Relaxed crystal structures

TcNi (P4/mmm), relaxed in r2SCAN:
{"group": "P4/mmm", "cell": {"a": 2.536, "c": 3.838}, "sites": [["Tc", "1a", 0, 0, 0], ["Ni", "1d", 0.5, 0.5, 0.5]]}

TcNi (I41/amd), relaxed in r2SCAN:
{"group": "I4_1/amd", "origin": 1, "cell": {"a": 3.69, "c": 7.26}, "sites": [["Tc", "4a", 0, 0, 0], ["Ni", "4b", 0, 0, 0.5]]}
